Relaxed structures from a DFT study of the etch step (*N)SnF3 + HF(g) → *NH + SnF4(g) (HF breaking the last Sn-N back bond; once the site has reacted with 2 HF; Sn in place of the reacting Si atom; the site also has a dative bond to *NH; the site also has a dative bond to *NH2) on β-Si3N4(0001) with 6.0 NH2 and 6.0 NH per nm²

They can include metastable forms, forms that only their symmetry keeps from distorting, and reference structures, such as a clean host or a free molecule. Many lattices were held, and may come from another functional. Learned potentials proposed many of the starting structures, and made any amorphous part.

A slab (4 F, 46 H, 68 N, 44 Si and 1 Sn atoms), relaxed in r2SCAN+rVV10 with the first 60 atoms held:
163
Lattice="13.1581 0 0 -6.5791 11.3953 0 0 0 25" pbc="T T F"
H 10.907 0.976 6
H 6.859 1.361 6
H 1.971 1.461 6
H 4.328 4.775 6
H 0.28 5.159 6
H 8.55 5.26 6
H -2.251 8.573 6
H 6.859 8.958 6
H 1.971 9.058 6
H 4.546 1.866 6.36
H -0.657 2.727 6.36
H 9.269 3.005 6.359
H -2.033 5.664 6.36
H 5.922 6.525 6.36
H 2.689 6.803 6.359
H 4.546 9.463 6.36
H -0.657 10.323 6.36
H -3.89 10.602 6.359
N 8.772 0 7.197
Si 10.487 0.212 7.197
Si 7.731 1.379 7.197
Si 1.52 2.207 7.197
N -0.203 2.392 7.197
N 4.609 2.426 7.197
N 8.752 2.779 7.197
N 2.193 3.798 7.197
Si 3.908 4.011 7.197
Si 1.152 5.177 7.197
Si 8.099 6.006 7.197
N -1.97 6.225 7.197
N 6.376 6.191 7.197
N 2.173 6.577 7.197
N -4.386 7.597 7.197
Si -2.672 7.809 7.197
Si 7.731 8.975 7.197
Si 1.52 9.804 7.197
N -0.203 9.989 7.197
N 4.609 10.023 7.197
N -4.406 10.375 7.197
N 4.386 0 8.649
N 10.985 1.02 8.649
N 1.97 1.372 8.649
N 6.783 1.406 8.649
Si 5.059 1.591 8.649
Si -1.152 2.42 8.649
Si 9.251 3.586 8.649
N -2.193 3.799 8.649
N 4.406 4.818 8.649
N 0.203 5.205 8.649
N 8.549 5.171 8.649
Si -1.52 5.389 8.649
Si 5.427 6.218 8.649
Si 2.672 7.384 8.649
N 4.386 7.597 8.649
N -2.173 8.617 8.649
N 1.97 8.969 8.649
N 6.782 9.003 8.649
Si 5.059 9.188 8.649
Si -1.152 10.017 8.649
Si -3.908 11.183 8.649
N 8.778 0.011 10.128
Si 10.498 0.204 10.11
Si 7.736 1.394 10.101
Si 1.513 2.204 10.101
N -0.216 2.398 10.115
N 4.629 2.427 10.084
N 8.765 2.79 10.095
Si 3.918 4.002 10.113
Si 1.161 5.188 10.116
Si 8.082 6.001 10.1
N -1.945 6.218 10.09
N 6.354 6.169 10.095
N 2.174 6.593 10.093
N 8.772 7.583 10.112
Si -2.67 7.8 10.1
Si 7.739 8.97 10.096
Si 1.505 9.818 10.096
N -0.217 9.989 10.092
N 4.623 10.018 10.093
N -4.396 10.367 10.088
N 2.195 3.797 10.186
N 1.999 1.337 11.476
Si 5.069 1.579 11.535
Si -1.512 5.397 11.55
Si 2.686 7.437 11.525
N -2.187 8.604 11.547
N 1.961 8.994 11.543
N 6.795 8.972 11.537
Si 5.093 9.188 11.546
N 11.008 0.99 11.589
N 6.789 1.432 11.551
Si -1.172 2.404 11.555
Si 9.241 3.605 11.551
N -2.19 3.802 11.628
N 4.376 4.821 11.582
N 0.227 5.194 11.595
N 8.529 5.172 11.55
Si 5.414 6.218 11.556
N 4.395 7.609 11.621
Si -1.166 9.993 11.555
Si -3.901 11.159 11.553
N -2.181 11.387 11.638
H 2.43 1.956 12.154
N 4.469 2.457 12.871
N 8.743 2.72 12.924
N 6.419 6.213 12.933
N -2.045 6.267 12.903
N 2.198 6.59 12.906
N -0.163 9.984 12.934
N 4.587 10.044 12.932
N -4.448 10.315 12.92
Si 10.446 0.18 13.042
Si 7.707 1.361 13.018
Si 8.116 6.011 13.013
Si -2.707 7.841 13.03
Si 7.706 8.957 13.021
Si 1.528 9.792 13.023
Si 3.952 4.053 13.072
Si 1.09 5.339 13.092
N 8.754 7.597 13.137
N 2.165 11.391 13.148
N -0.365 2.502 13.169
H -0.538 3.477 13.438
H 4.121 1.821 13.591
N 2.177 3.98 13.606
H -2.377 5.647 13.639
H 6.081 6.886 13.624
H -0.525 10.629 13.636
H 9.341 2.913 13.719
H 2.864 6.682 13.668
H 4.31 9.404 13.673
H -1.113 2.035 13.758
H -4.235 10.819 13.776
F 2.801 1.058 14.366
N 6.708 1.315 14.412
N 8.661 5.187 14.431
N 6.731 8.879 14.441
N 2.084 8.993 14.444
N 10.939 0.955 14.499
H 2.351 4.375 14.545
N 4.504 4.849 14.49
H 5.482 5.1 14.524
N 0.188 5.533 14.511
H -0.556 6.216 14.518
N -2.193 8.502 14.522
H 6.019 2.031 14.59
H -1.229 8.804 14.575
Sn 1.244 2.231 14.721
H 8.192 4.338 14.713
H 1.678 8.108 14.717
H 6.27 9.74 14.705
H 11.768 0.64 15.001
H -2.787 9.191 14.963
H 10.242 1.301 15.141
H 0.044 4.812 15.214
H 8.824 5.788 15.228
H 7.257 8.538 15.238
H 2.201 9.595 15.249
F 0.434 0.516 15.254
H 7.095 0.941 15.266
H 4.195 4.43 15.363
F -0.196 3.114 15.752
F 2.431 2.977 16.11

A slab (4 F, 46 H, 68 N, 44 Si and 1 Sn atoms), relaxed in r2SCAN+rVV10 with the first 60 atoms held:
163
Lattice="13.1581 0 0 -6.5791 11.3953 0 0 0 25" pbc="T T F"
H 10.907 0.976 6
H 6.859 1.361 6
H 1.971 1.461 6
H 4.328 4.775 6
H 0.28 5.159 6
H 8.55 5.26 6
H -2.251 8.573 6
H 6.859 8.958 6
H 1.971 9.058 6
H 4.546 1.866 6.36
H -0.657 2.727 6.36
H 9.269 3.005 6.359
H -2.033 5.664 6.36
H 5.922 6.525 6.36
H 2.689 6.803 6.359
H 4.546 9.463 6.36
H -0.657 10.323 6.36
H -3.89 10.602 6.359
N 8.772 0 7.197
Si 10.487 0.212 7.197
Si 7.731 1.379 7.197
Si 1.52 2.207 7.197
N -0.203 2.392 7.197
N 4.609 2.426 7.197
N 8.752 2.779 7.197
N 2.193 3.798 7.197
Si 3.908 4.011 7.197
Si 1.152 5.177 7.197
Si 8.099 6.006 7.197
N -1.97 6.225 7.197
N 6.376 6.191 7.197
N 2.173 6.577 7.197
N -4.386 7.597 7.197
Si -2.672 7.809 7.197
Si 7.731 8.975 7.197
Si 1.52 9.804 7.197
N -0.203 9.989 7.197
N 4.609 10.023 7.197
N -4.406 10.375 7.197
N 4.386 0 8.649
N 10.985 1.02 8.649
N 1.97 1.372 8.649
N 6.783 1.406 8.649
Si 5.059 1.591 8.649
Si -1.152 2.42 8.649
Si 9.251 3.586 8.649
N -2.193 3.799 8.649
N 4.406 4.818 8.649
N 0.203 5.205 8.649
N 8.549 5.171 8.649
Si -1.52 5.389 8.649
Si 5.427 6.218 8.649
Si 2.672 7.384 8.649
N 4.386 7.597 8.649
N -2.173 8.617 8.649
N 1.97 8.969 8.649
N 6.782 9.003 8.649
Si 5.059 9.188 8.649
Si -1.152 10.017 8.649
Si -3.908 11.183 8.649
N 8.769 0.011 10.12
Si 10.485 0.199 10.091
Si 7.735 1.402 10.103
Si 1.513 2.212 10.09
N -0.224 2.385 10.113
N 4.628 2.422 10.092
N 8.772 2.794 10.104
Si 3.913 4.001 10.107
Si 1.158 5.194 10.12
Si 8.084 5.998 10.103
N -1.947 6.211 10.1
N 6.358 6.168 10.093
N 2.178 6.595 10.088
N 8.772 7.582 10.103
Si -2.67 7.793 10.102
Si 7.743 8.97 10.095
Si 1.501 9.815 10.093
N -0.22 9.986 10.095
N 4.622 10.021 10.092
N -4.386 10.367 10.097
N 2.19 3.801 10.152
N 2.034 1.348 11.46
Si -1.199 2.408 11.549
Si 2.692 7.433 11.519
N 1.964 8.994 11.536
N 6.802 8.99 11.539
Si 5.102 9.178 11.538
N 10.971 0.999 11.573
N 6.793 1.439 11.558
Si 5.069 1.583 11.551
Si 9.251 3.615 11.565
N 4.38 4.806 11.569
N 0.237 5.219 11.599
N 8.537 5.179 11.559
Si -1.486 5.4 11.57
Si 5.413 6.2 11.553
N 4.404 7.605 11.61
N -2.198 8.603 11.553
Si -1.168 9.983 11.556
Si -3.885 11.169 11.556
N -2.169 11.385 11.648
N -2.176 3.805 11.658
H 2.373 1.994 12.171
H 0.352 1.331 12.817
N 4.496 2.454 12.913
N 8.775 2.712 12.941
H 0.634 2.893 12.938
N 6.419 6.203 12.924
N -2.019 6.259 12.934
N 2.215 6.611 12.904
N -0.174 9.96 12.938
N 4.586 10.047 12.922
Si 10.4 0.155 12.964
Si 7.709 1.374 13.022
N -0.149 2.216 12.98
Si 8.115 6.033 13.021
Si -2.692 7.825 13.042
Si 7.716 8.978 13.025
Si 1.512 9.766 13.018
N -4.47 10.389 12.963
Si 3.894 4.057 13.058
Si 1.146 5.316 13.101
N -4.395 7.622 13.103
N 2.137 11.374 13.132
N 2.177 3.931 13.329
H 2.936 6.621 13.621
H 6.043 6.814 13.647
H 4.281 1.831 13.685
H 9.327 2.996 13.747
H -2.308 5.615 13.669
H 4.31 9.403 13.661
H -0.554 10.558 13.667
H -4.603 10.999 13.767
H 2.004 3.491 14.239
N 6.733 1.339 14.44
N 6.746 8.89 14.447
N 2.088 8.992 14.448
N 4.433 4.878 14.464
N 8.611 5.264 14.462
N 0.276 5.486 14.54
N -2.218 8.489 14.545
N 10.844 0.805 14.58
H 5.412 5.04 14.644
H -0.576 6.017 14.599
H 1.75 8.058 14.649
H 6.154 2.139 14.656
H -1.232 8.662 14.682
H 8.244 4.389 14.794
H 6.4 9.782 14.782
H -2.759 9.264 14.903
F 0.477 0.397 14.98
H 10.073 1.325 14.994
F -1.923 3.517 14.959
Sn -0.62 2.045 15.144
H 9.05 5.802 15.194
H 7.253 8.439 15.201
H 4.394 11.386 15.183
H 7.159 0.962 15.276
H 0.385 4.82 15.29
H 3.888 4.78 15.31
H 2.035 9.569 15.278
F 0.984 3.033 15.701
F 11.982 1.643 16.959

A slab (4 F, 46 H, 68 N, 44 Si and 1 Sn atoms), relaxed in r2SCAN+rVV10 with the first 60 atoms held:
163
Lattice="13.1581 0 0 -6.5791 11.3953 0 0 0 25" pbc="T T F"
H 10.907 0.976 6
H 6.859 1.361 6
H 1.971 1.461 6
H 4.328 4.775 6
H 0.28 5.159 6
H 8.55 5.26 6
H -2.251 8.573 6
H 6.859 8.958 6
H 1.971 9.058 6
H 4.546 1.866 6.36
H -0.657 2.727 6.36
H 9.269 3.005 6.359
H -2.033 5.664 6.36
H 5.922 6.525 6.36
H 2.689 6.803 6.359
H 4.546 9.463 6.36
H -0.657 10.323 6.36
H -3.89 10.602 6.359
N 8.772 0 7.197
Si 10.487 0.212 7.197
Si 7.731 1.379 7.197
Si 1.52 2.207 7.197
N -0.203 2.392 7.197
N 4.609 2.426 7.197
N 8.752 2.779 7.197
N 2.193 3.798 7.197
Si 3.908 4.011 7.197
Si 1.152 5.177 7.197
Si 8.099 6.006 7.197
N -1.97 6.225 7.197
N 6.376 6.191 7.197
N 2.173 6.577 7.197
N -4.386 7.597 7.197
Si -2.672 7.809 7.197
Si 7.731 8.975 7.197
Si 1.52 9.804 7.197
N -0.203 9.989 7.197
N 4.609 10.023 7.197
N -4.406 10.375 7.197
N 4.386 0 8.649
N 10.985 1.02 8.649
N 1.97 1.372 8.649
N 6.783 1.406 8.649
Si 5.059 1.591 8.649
Si -1.152 2.42 8.649
Si 9.251 3.586 8.649
N -2.193 3.799 8.649
N 4.406 4.818 8.649
N 0.203 5.205 8.649
N 8.549 5.171 8.649
Si -1.52 5.389 8.649
Si 5.427 6.218 8.649
Si 2.672 7.384 8.649
N 4.386 7.597 8.649
N -2.173 8.617 8.649
N 1.97 8.969 8.649
N 6.782 9.003 8.649
Si 5.059 9.188 8.649
Si -1.152 10.017 8.649
Si -3.908 11.183 8.649
N 8.784 0.002 10.127
Si 10.501 0.199 10.11
Si 7.742 1.384 10.097
Si 1.496 2.218 10.107
N -0.231 2.401 10.127
N 4.601 2.41 10.09
N 8.754 2.788 10.087
Si 3.918 4.006 10.11
Si 1.155 5.186 10.115
Si 8.075 6.008 10.097
N -1.945 6.235 10.078
N 6.355 6.193 10.09
N 2.179 6.585 10.093
N 8.774 7.587 10.115
Si -2.668 7.807 10.1
Si 7.737 8.963 10.096
Si 1.511 9.806 10.102
N -0.212 9.993 10.089
N 4.631 10.018 10.095
N -4.371 10.348 10.082
N 2.195 3.781 10.156
N 6.809 1.423 11.548
Si -1.258 2.472 11.535
Si 9.202 3.627 11.538
N 8.493 5.181 11.549
Si -1.506 5.423 11.539
N -2.18 8.617 11.545
N 6.805 9.014 11.548
Si -3.83 11.088 11.55
N 4.416 0.022 11.619
H 0.857 0.706 11.61
N 11.009 1.001 11.585
N 1.762 1.203 11.58
Si 5.099 1.612 11.551
N 10.909 3.857 11.566
N 4.396 4.812 11.553
N 0.215 5.193 11.57
Si 5.411 6.205 11.556
Si 2.676 7.41 11.55
N 4.391 7.601 11.627
N 1.952 8.977 11.55
Si 5.089 9.178 11.554
Si -1.15 10 11.552
N 4.57 2.481 12.902
N 8.747 2.729 12.915
N 6.412 6.215 12.934
N -2.022 6.279 12.906
N 2.187 6.554 12.934
N -0.158 10.007 12.933
N 4.571 10.039 12.926
N -4.325 10.238 12.916
Si 10.457 0.185 13.045
Si 7.721 1.367 13.022
Si 3.904 4.051 13.049
Si 1.165 5.199 13.049
Si 8.1 6.007 13.022
Si -2.699 7.844 13.035
Si 7.727 8.943 13.029
Si 1.535 9.795 13.026
N -0.477 2.613 13.112
N 8.762 7.581 13.14
N 8.755 -0.001 13.154
N 2.209 3.856 13.257
H -0.549 3.58 13.482
H -2.368 5.651 13.629
H 2.938 6.516 13.626
H 6.039 6.84 13.647
H -0.525 10.637 13.645
H 4.303 1.847 13.655
H 9.342 2.937 13.709
H 4.262 9.404 13.66
Sn 1.476 2.023 13.761
H -1.122 2.096 13.757
H -4.062 10.708 13.778
F 0.44 0.376 14.179
N 6.747 1.322 14.434
N 4.374 4.925 14.444
N 0.1 5.177 14.398
N 8.655 5.177 14.433
N 6.747 8.89 14.439
N 2.096 8.993 14.436
F 3.013 1.033 14.545
N 10.943 0.967 14.51
H -0.535 5.954 14.519
N -2.176 8.491 14.531
H 6.09 2.059 14.644
H 1.797 8.051 14.638
H -1.196 8.732 14.595
H 8.168 4.34 14.722
H 5.344 5.101 14.651
H 6.275 9.755 14.665
H 11.804 0.652 14.946
H -2.727 9.215 14.971
H 10.227 1.167 15.192
H 8.821 5.784 15.226
H 7.147 0.919 15.269
H 3.816 4.749 15.275
H 0.527 4.901 15.275
H 7.254 8.558 15.251
H 2.168 9.554 15.274
F 0.987 2.59 15.644
H 1.837 3.589 16.288
F 2.334 4.355 16.617
